Relaxed structures: amorphous Zr51Si28Ti16P5

A learned potential made each cell by melting and quenching, and DFT then relaxed it at 0 K.

A cell of the glass, with its volume free (P4Si28Ti16Zr51), relaxed in r2SCAN:
99
Lattice="12.3762 0 0 0 12.3762 0 0 0 12.3762" pbc="T T T"
Si 4.265 5.469 0.218
Si 8.361 5.631 0.321
Zr 6.307 3.731 0.401
Si 9.269 0.075 0.62
Si 3.741 0.386 0.651
Zr 6.507 0.594 0.846
Zr 9.341 2.856 0.791
Ti 3.219 3.04 0.91
Zr 6.351 7.102 1.384
Zr 7.768 10.182 1.442
Zr 11.109 10.459 1.439
Si 1.474 4.917 1.809
Zr 4.496 10.256 1.843
Ti 9.721 7.68 1.92
Ti 11.326 1.143 1.976
Zr 0.35 7.35 2.274
Zr 3.254 6.882 2.424
Zr 1.666 0.56 2.535
Si 7.216 2.629 2.683
Zr 11.448 4.023 2.73
Zr 5.053 4.527 3.053
Zr 8.296 5.183 3.1
Zr 4.595 1.519 3.23
Zr 1.751 10.025 3.296
Si 6.233 11.753 3.332
Zr 8.865 0.103 3.399
Ti 2.139 3.29 3.52
Si 9.505 9.726 3.529
Si 5.571 7.024 3.935
Si 11.81 11.767 3.884
Ti 9.481 2.66 3.952
Si 10.754 6.448 3.972
Zr 6.952 9.338 4.083
Si 3.925 8.744 4.425
Si 1.779 7.66 4.615
Zr 11.843 8.999 4.597
Zr 0.688 5.252 4.886
Zr 3.975 11.364 5.025
Si 2.492 1.422 5.109
Zr 11.956 1.94 5.262
Si 4.164 3.405 5.334
Ti 8.99 7.708 5.293
Zr 6.906 2.849 5.367
Ti 9.753 4.815 5.712
Ti 6.865 5.864 5.722
Zr 3.75 6.105 5.746
Si 8.811 0.978 6.004
Zr 10.123 10.915 6.059
Ti 5.672 8.611 6.276
Zr 6.56 11.753 6.314
Zr 1.064 11.861 6.267
Ti 4.425 1.406 6.881
Zr 11.325 6.971 6.903
Zr 2.518 9.025 6.881
Zr 2.134 3.546 7.143
P 11.865 4.004 7.08
Si 7.929 9.538 7.057
Si 1.494 6.308 7.329
Si 12.301 9.523 7.292
P 7.989 4.292 7.404
Zr 5.239 4.229 7.819
P 5.488 6.782 7.844
P 11.366 0.206 7.934
Zr 9.907 2.51 7.992
Zr 8.096 6.91 8.05
Zr 6.978 1.837 8.159
Ti 4.044 11.424 8.216
Ti 8.842 11.982 8.346
Si 2.667 1.222 8.77
Zr 10.054 9.351 8.776
Ti 0.276 2.054 8.972
Zr 5.92 9.177 9.084
Zr 3.261 6.487 9.178
Zr 1.005 11.207 9.313
Si 6.35 11.895 9.291
Ti 0.211 4.897 9.445
Si 10.451 6.582 9.433
Si 3.009 9.321 9.618
Zr 0.46 8.016 9.656
Zr 8.501 4.573 10.092
Si 6.026 3.46 10.225
Zr 3.163 3.646 10.356
Ti 4.735 1.308 10.556
Si 10.671 3.07 10.597
Zr 6.062 6.262 10.602
Zr 8.021 1.436 10.737
Zr 11.143 0.368 10.987
Si 11.341 10.034 11.032
Zr 8.357 10.82 10.969
Zr 4.619 10.98 11.224
Ti 1.916 0.972 11.262
Zr 9.065 7.941 11.333
Si 6.412 8.902 11.766
Zr 1.588 6.115 11.862
Zr 3.81 8.123 11.946
Zr 10.998 5.565 12.033
Zr 0.39 3.072 12.32
Zr 1.539 10.273 12.348
Si 11.789 8.131 12.361

A cell of the glass, with its volume free (P6Si28Ti16Zr51), relaxed in r2SCAN:
101
Lattice="12.4091 0 0 0 12.4091 0 0 0 12.4091" pbc="T T T"
Zr 5.043 1.143 0.141
Zr 3.207 4.174 0.113
Ti 10.004 10.809 0.09
Si 9.174 1.144 0.228
Zr 10.566 4.248 0.483
Ti 2.413 1.413 0.637
Zr 7.777 8.685 0.564
Zr 0.349 9.187 0.63
Si 0.513 3.107 1.055
Ti 10.235 7.102 1.182
Si 5.692 3.773 1.255
Zr 4.385 9.972 1.549
Si 1.873 11.477 1.49
Zr 0.962 5.951 1.65
Ti 7.644 5.53 1.794
Si 11.741 11.431 2.166
Si 5.943 7.633 2.372
Zr 7.648 2.382 2.532
Si 2.554 7.999 2.466
Si 6.022 12.28 2.5
Zr 10.828 1.848 2.561
Si 2.211 3.649 2.63
Zr 8.882 11.949 2.555
Zr 4.142 5.614 2.735
Zr 4.354 2.113 2.904
Si 9.592 4.472 2.921
Si 8.527 7.723 2.883
Ti 10.372 9.478 3.079
Zr 1.265 1.03 3.424
Ti 12.123 4.115 3.37
Zr 1.111 9.898 3.674
Zr 6.944 9.863 3.684
Zr 10.884 6.666 4.08
Ti 4.015 11.681 4.141
Ti 1.623 6.801 4.544
Zr 7.223 6.173 4.606
Zr 4.173 8.684 4.611
Si 9.469 1.121 4.689
Ti 11.411 11.838 4.656
Zr 6.865 0.771 5.023
Si 8.973 8.355 5.103
Zr 5.506 3.452 5.231
P 3.323 1.448 5.27
Zr 9.158 3.75 5.404
Zr 2.209 4.111 5.379
Si 4.5 5.976 5.377
Ti 11.935 2.164 5.454
P 11.84 4.739 5.683
Si 5.742 10.788 5.938
Zr 8.857 10.952 6.04
Zr 11.451 9.082 6.142
Zr 1.621 11.669 6.146
Si 1.819 8.86 6.201
Zr 6.703 8.36 6.621
Ti 0.468 6.524 7.003
Zr 9.526 6.56 7.188
Si 11.489 11.542 7.227
Zr 9.963 1.429 7.338
Si 7.108 2.639 7.289
Zr 4.81 0.623 7.404
Zr 6.557 5.483 7.396
Zr 1.898 2.141 7.489
Zr 3.247 6.965 7.49
Si 7.623 0.317 7.686
Zr 3.885 10.02 7.776
Ti 11.841 3.781 7.95
Si 9.241 3.998 8.114
Zr 4.669 3.586 8.23
Si 8.933 9.128 8.255
Si 2.017 4.661 8.402
P 11.554 7.664 8.557
Zr 6.65 10.568 8.696
Si 2.527 12.121 8.694
P 5.365 8.057 8.775
Zr 0.794 9.707 8.767
Zr 0.139 0.638 9.356
Zr 9.761 11.56 9.406
Ti 7.509 7.462 9.751
Zr 6.831 1.52 9.929
Ti 7.451 4.636 9.862
Si 3 8.529 9.943
Zr 10.486 5.498 10.033
Zr 4.286 5.952 10.02
Zr 1.115 6.654 10.031
Si 4.839 11.93 10.142
Zr 3.255 1.846 10.252
Zr 10.138 2.475 10.277
Zr 0.618 3.595 10.734
Zr 10.49 8.479 10.719
Si 8.155 9.82 10.684
P 12.056 10.772 10.898
Si 5.422 3.548 11.03
Ti 5.349 9.309 11.023
Zr 2.502 10.959 11.241
Si 8.515 6.157 11.818
P 11.97 6.696 12.025
Ti 7.817 3.449 12.125
Zr 5.864 6.178 12.319
Zr 7.077 11.636 12.289
Zr 12.085 0.589 12.39
Zr 3.246 7.484 12.387

A cell of the glass, with its volume free (P4Si28Ti16Zr51), relaxed in r2SCAN:
99
Lattice="12.3424 0 0 0 12.3424 0 0 0 12.3424" pbc="T T T"
Zr 8.071 10.043 0.109
Ti 3.116 12.317 0.101
Zr 12.146 4.147 0.188
Zr 0.667 7.704 0.237
Si 10.233 6.153 0.36
Zr 5.296 9.378 0.547
Zr 12.267 0.783 0.829
Zr 7.155 2.979 0.797
Ti 2.784 9.625 1.4
Si 10.095 11.485 1.392
Si 5.037 1.376 1.501
Zr 4.226 6.819 1.508
Ti 10.143 8.537 1.518
Zr 2.281 2.472 1.697
Ti 9.717 3.684 1.651
Si 1.781 5.386 1.729
Zr 7.516 12.296 1.864
Zr 4.595 4.075 2.049
Zr 7.853 6.175 1.994
Zr 0.017 10.229 2.365
Si 2.126 12.094 2.485
Si 12.007 2.961 2.649
Zr 11.455 5.908 2.815
Ti 6.86 8.838 2.983
Zr 4.926 11.353 2.951
Zr 9.959 1.267 3.327
Zr 1.666 7.69 3.349
Si 4.201 8.784 3.342
Si 6.962 4.063 3.368
Zr 9.23 10.388 3.72
Si 9.54 7.633 3.915
Zr 5.314 6.398 4.121
Zr 6.945 1.497 4.241
Zr 0.35 0.703 4.31
Zr 3.484 1.531 4.287
Zr 2.214 4.628 4.35
Si 4.966 3.786 4.734
Zr 9.022 4.931 4.707
Zr 2.386 10.531 4.688
Ti 11.643 3.642 5.087
Zr 11.818 9.039 5.282
Si 0.088 6.19 5.356
Ti 7.461 7.672 5.376
Ti 7.072 10.671 5.485
Ti 5.03 8.942 5.769
Ti 4.895 12.172 5.78
Si 9.424 2.46 5.904
P 1.507 2.588 5.879
Zr 2.553 7.324 6.114
Zr 9.761 12.042 6.244
Ti 6.924 3.327 6.416
Si 9.112 9.403 6.401
Si 0.226 11.421 6.614
Ti 10.122 6.981 6.732
Ti 3.712 3.341 6.845
Si 7.128 0.495 6.937
Si 7.854 5.692 7.054
Zr 5.134 5.961 7.069
Zr 2.554 0.512 7.22
Zr 11.818 1.667 7.319
Zr 1.157 4.77 7.458
Si 0.192 7.56 7.563
Zr 2.055 9.793 7.721
Zr 10.319 4.371 7.788
Zr 5.195 10.955 8.13
Si 4.315 8.326 8.224
Zr 7.268 8.146 8.257
Zr 10.985 9.768 8.285
Zr 5.423 1.816 8.542
Zr 8.76 1.951 8.622
Zr 8.146 11.16 8.983
Si 3.875 4.604 9.135
Si 10.521 0.03 9.208
Ti 2.319 2.547 9.177
Si 8.894 6.076 9.189
Zr 6.716 4.628 9.44
Zr 2.143 7.051 9.419
Zr 0.894 12.095 9.81
Si 3.641 0.326 9.877
Si 0.302 4.849 9.969
Zr 11.573 2.365 10.145
Zr 11.096 7.162 10.114
Si 0.624 9.249 10.082
P 9.112 9.015 10.182
Ti 4.951 6.931 10.335
Si 6.126 9.576 10.345
Zr 3.304 9.969 10.501
P 7.142 2.3 10.643
Ti 9.35 4.228 11.036
Zr 4.484 2.656 11.396
Zr 7.723 7.131 11.422
Zr 10.878 10.541 11.351
Zr 5.999 12.247 11.394
Si 1.671 2.098 11.543
Zr 2.72 4.989 11.583
Zr 9.256 1.054 11.798
P 3.171 7.754 11.818
Si 5.765 5.216 12.15
Si 1.094 10.643 12.154

A cell of the glass, with its volume free (P6Si28Ti16Zr51), relaxed in r2SCAN:
101
Lattice="12.4265 0 0 0 12.4265 0 0 0 12.4265" pbc="T T T"
Ti 5.988 12.079 0.071
Si 0.319 0.85 0.257
Ti 2.234 8.364 0.29
Si 6.498 9.603 0.407
Si 8.549 11.444 0.379
Zr 3.192 0.778 0.546
Si 8.316 6.217 0.51
Zr 6.207 4.527 0.669
Zr 11.977 8.174 0.778
Zr 10.92 5.349 0.942
Ti 7.986 1.457 1.344
Si 5.532 1.923 1.258
Zr 0.864 10.976 1.569
Si 10.411 10.095 1.674
Zr 4.135 10.133 1.769
Si 10.114 3.001 1.938
Zr 1.402 5.705 1.892
Ti 6.567 7.533 1.901
Zr 10.548 0.262 2.205
Zr 0.606 2.482 2.312
Zr 3.811 3.694 2.339
Ti 9.366 7.676 2.612
Ti 8.48 4.987 2.77
Si 1.519 8.566 2.771
Zr 7.831 10.255 2.77
P 2.563 12.384 2.983
Zr 3.903 7.122 3.09
Si 5.899 5.368 3.231
Si 11.757 6.891 3.151
Zr 5.248 12.41 3.251
Zr 6.575 2.857 3.79
Si 7.949 0.295 3.892
Si 5.38 9.205 3.905
Zr 11.601 9.488 4.036
Si 1.99 4.177 4.13
Zr 11.63 4.433 4.274
Zr 0.256 0.488 4.477
Zr 9.578 2.247 4.583
Zr 2.698 10.366 4.699
Zr 3.352 1.754 4.889
Zr 1.623 6.768 4.929
Zr 7.017 7.199 4.936
Si 9.046 9.134 5.1
Ti 10.145 6.782 5.159
Si 8.678 4.648 5.367
Zr 4.451 4.945 5.549
Zr 6.758 10.632 5.675
Zr 9.981 11.759 5.693
P 5.509 2.756 6.118
Si 0.293 10.755 6.093
Ti 6.998 0.85 6.28
Si 11.657 2.378 6.308
Si 4.386 11.97 6.403
Zr 4.481 8.494 6.528
Si 12.204 6.046 6.585
Zr 1.593 3.76 6.693
Zr 1.458 0.627 7.186
Si 8.431 6.229 7.168
Zr 1.319 8.427 7.201
Ti 10.429 4.551 7.428
Zr 10.736 8.253 7.356
Si 3.205 6.239 7.521
Ti 9.583 1.753 7.767
Zr 7.252 3.796 7.837
Zr 7.699 8.731 7.795
Zr 4.32 1.711 8.174
Ti 5.915 6.467 8.24
Zr 8.911 11.462 8.387
Zr 2.966 10.683 8.498
Si 7.285 1.282 8.725
Zr 12.118 10.695 8.703
Zr 5.863 11.524 8.762
Zr 12.047 2.748 9.033
Zr 0.969 5.527 8.996
Si 5.339 8.918 9.142
P 2.137 2.793 9.165
P 9.575 3.662 9.617
Zr 4.083 4.533 9.619
Si 10.891 0.493 9.69
P 9.738 9.233 9.678
Zr 8.89 6.397 9.835
Zr 2.922 7.776 9.772
Zr 11.962 7.962 10.207
Zr 1.402 0.347 10.31
Si 6.665 4.851 10.339
P 4.114 0.156 10.508
Ti 7.549 10.242 10.583
Ti 11.338 4.997 10.698
Ti 8.564 0.795 10.926
Zr 5.993 2.085 10.913
Si 1.221 10.025 10.964
Zr 6.163 7.411 11.241
Zr 4.109 10.082 11.323
Zr 11.003 11.055 11.55
Si 1.042 6.235 11.685
Ti 10.877 2.3 11.781
Zr 1.322 3.456 11.777
Ti 8.636 3.801 12.002
Si 3.939 3.292 12.127
Zr 9.081 8.623 12.252
Zr 3.714 6.015 12.39

A cell of the glass, with its volume free (P4Si28Ti16Zr51), relaxed in r2SCAN:
99
Lattice="12.3581 0 0 0 12.3581 0 0 0 12.3581" pbc="T T T"
Zr 2.167 10.972 0.113
Zr 5.411 3.597 0.356
Ti 11.784 4.077 0.459
Ti 2.384 7.833 0.546
Zr 1.009 1.604 0.681
Zr 9.872 6.696 0.719
Ti 4.482 0.046 0.805
P 7.201 6.768 0.828
Ti 12.349 8.863 1.057
Ti 8.19 4.297 1.213
Zr 7.325 9.545 1.234
Si 4.467 9.787 1.21
Ti 7.248 0.48 1.298
Zr 10.081 1.66 1.495
Si 9.421 11.33 1.556
Si 3.764 5.865 1.727
Si 5.247 1.821 2.31
Zr 2.785 3.467 2.491
Zr 0.171 6.232 2.548
Si 10.3 4.419 2.636
Ti 2.486 9.241 2.786
Zr 5.197 7.859 2.914
Zr 10.232 8.945 2.926
Zr 2.701 0.519 3.007
Zr 11.953 11.673 3.189
Ti 0.087 2.482 3.336
Zr 8.329 6.493 3.32
Zr 5.438 11.346 3.437
Zr 7.6 2.44 3.661
Zr 5.433 4.558 3.67
Si 7.408 9.121 3.874
P 10.147 1.648 4.108
Zr 8.653 11.678 4.122
Zr 2.961 6.437 4.322
P 1.035 4.538 4.358
Si 4.695 1.846 4.475
Si 1.971 10.838 4.623
Zr 0.423 8.616 4.78
Si 10.775 6.613 4.93
Si 1.22 0.721 5.233
Si 10.734 10.319 5.367
Ti 3.667 9.085 5.48
Ti 6.097 7.146 5.628
Ti 9.017 8.375 5.625
Si 6.573 0.342 5.678
Zr 2.591 3.023 5.661
Zr 11.06 3.83 5.675
Zr 8.093 5.09 5.888
Zr 11.142 0.534 6.141
Si 4.417 5.014 6.141
Zr 3.765 12.293 6.133
Zr 6.492 10.032 6.272
Zr 8.617 1.897 6.502
Zr 0.838 6.121 6.536
Zr 5.803 2.837 6.637
Ti 0.598 10.998 6.816
Si 3.609 6.9 7.206
Si 10.386 5.992 7.367
Zr 9.036 11.105 7.432
Zr 11.309 8.584 7.562
P 4.357 10.43 7.637
Zr 2.03 8.997 7.878
Zr 1.124 1.488 8.099
Si 10.927 2.348 8.092
Zr 8.21 7.671 8.062
Si 3.874 1.642 8.197
Zr 5.995 5.699 8.318
Zr 6.161 0.105 8.565
Zr 3.022 4.177 8.551
Zr 8.938 4.098 8.717
Zr 5.131 8.433 8.954
Ti 11.324 11.896 9.046
Si 8.947 1.149 9.09
Zr 12.167 4.647 9.092
Si 7.295 10.052 9.144
Ti 2.896 11.474 9.275
Zr 5.987 3.063 9.561
Si 9.854 9.62 9.637
Zr 2.202 6.793 9.74
Zr 10.422 6.975 10.153
Si 4.609 5.199 10.531
Zr 0.34 9.331 10.477
Si 0.965 0.259 10.571
Si 1.198 2.932 10.596
Si 3.095 9.16 10.597
Zr 11.063 1.988 10.759
Zr 3.469 1.525 10.86
Ti 7.407 5.496 11.008
Ti 7.795 8.309 10.986
Zr 5.422 10.622 11.127
Si 9.814 4.535 11.242
Zr 8.543 11.627 11.152
Si 6.056 0.922 11.354
Zr 8.178 2.457 11.498
Zr 2.401 4.806 12.017
Si 0.26 6.573 11.978
Zr 4.961 7.427 11.963
Si 9.92 9.289 12.219
Zr 11.54 11.545 12.268

A cell of the glass, with its volume free (P6Si28Ti16Zr51), relaxed in r2SCAN:
101
Lattice="12.4199 0 0 0 12.4199 0 0 0 12.4199" pbc="T T T"
Si 4.965 3.995 0.023
Zr 7.52 5.207 0.102
Zr 2.221 4.95 0.438
Si 0.844 10.333 0.358
Si 5.442 0.326 0.456
Si 0.267 3.058 0.792
Zr 2.227 7.986 0.806
Zr 10.859 11.368 0.915
Zr 3.497 2.029 1.009
Zr 3.443 11.016 1.022
Ti 0.877 0.529 1.085
Si 4.885 8.651 1.166
Ti 11.706 8.216 1.314
Zr 6.827 10.526 1.349
Zr 6.967 2.331 1.403
Ti 9.199 9.129 1.489
Zr 10.276 2.183 1.742
Si 9.507 6.545 1.672
Si 8.623 0.133 2.482
Zr 11.923 5.385 2.466
Zr 4.833 4.86 2.649
Zr 7.003 7.457 2.552
P 2.725 0.529 3.036
Si 2.218 5.829 3.03
Zr 1.26 10.683 3.017
Zr 8.464 4.574 3.211
P 11.183 9.829 3.168
Zr 5.649 0.09 3.299
Zr 1.21 2.874 3.381
Zr 3.883 8.684 3.618
Zr 11.385 0.229 3.734
Si 6.311 2.79 3.772
Zr 10.146 7.579 4.048
Si 10.885 3.443 4.136
Zr 0.902 7.853 4.32
Ti 3.907 2.279 4.432
Zr 8.942 10.64 4.371
Zr 8.663 1.783 4.733
Si 5.368 6.744 4.701
Si 7.841 6.555 5.01
Ti 6.532 9.093 5.216
Si 2.07 10.028 5.449
Ti 1.825 0.347 5.544
Ti 0.22 5.041 5.496
Zr 3.204 5.278 5.478
Ti 11.801 10.274 5.567
Si 5.933 1.339 5.784
Zr 6.198 4.28 5.837
Ti 11.925 2.079 6.018
P 1.957 2.925 5.981
Zr 4.43 11.293 6.004
Si 10.218 12.416 6.185
Zr 9.663 4.948 6.317
Si 11.549 7.516 6.337
Zr 3.781 8.161 6.728
Zr 7.625 11.835 6.675
Zr 9.009 8.368 6.923
Si 1.392 6.884 7.085
Zr 6.41 6.94 7.178
Si 0.01 12.169 7.329
Zr 4.091 2.281 7.605
Zr 7.518 2.357 7.747
Si 11.734 3.968 7.887
Ti 1.965 4.563 8.004
Zr 1.102 9.548 7.969
Si 2.766 12.262 8.012
P 7.614 4.888 8.115
Zr 6.507 9.684 8.241
Ti 10.667 1.519 8.315
Zr 10.469 10.612 8.321
Zr 1.156 1.901 8.577
Si 3.828 10.195 8.638
Ti 5.541 12.369 8.602
Zr 11.599 6.592 8.894
Zr 5.078 4.917 8.986
Si 4.932 7.593 9.274
P 9.818 8.374 9.459
Zr 8.412 0.554 9.574
Zr 9.497 3.978 9.568
Zr 7.61 6.924 9.887
Zr 2.3 6.958 9.91
Zr 0.505 11.815 10.292
Ti 3.206 3.645 10.421
Zr 0.377 4.197 10.422
Zr 3.521 0.033 10.699
Zr 6.032 2.133 10.743
P 10.373 11.7 10.763
Ti 11.891 9.134 10.901
Si 2.249 9.735 10.877
Si 6.417 11.748 10.945
Zr 8.476 9.97 10.984
Zr 5.011 9.521 11.061
Zr 11.155 1.697 11.321
Si 1.554 1.863 11.351
Si 8.634 2.654 11.727
Si 0.137 6.677 11.705
Ti 9.883 7.364 11.689
Zr 4.838 6.537 11.849
Ti 8.439 0.216 12.32
Zr 10.553 4.667 12.31
Si 7.167 8.072 12.352
